Relaxed surfaces of Bi2S3 (R-3m)

Miller indices refer to the conventional cell with roughly a = 4.0 Å, c = 27.3 Å. A slab's termination, or an adsorbate's site, needn't be the most stable one. Unless it was free, the lattice is the bulk crystal's, which may come from another functional.

A (0001) slab (4 Bi and 6 S atoms), relaxed in r2SCAN+rVV10:
10
Lattice="4.017 0 0 -2.0085 3.4788 0 0 0 30.4135" pbc="T T F"
S 0 0 7.228
Bi 2.008 1.16 8.659
S 0 2.319 10.524
Bi 0 0 12.386
S 2.008 1.16 13.819
S 0 2.319 16.594
Bi 0 0 18.028
S 2.008 1.16 19.89
Bi 0 2.319 21.755
S 0 0 23.185
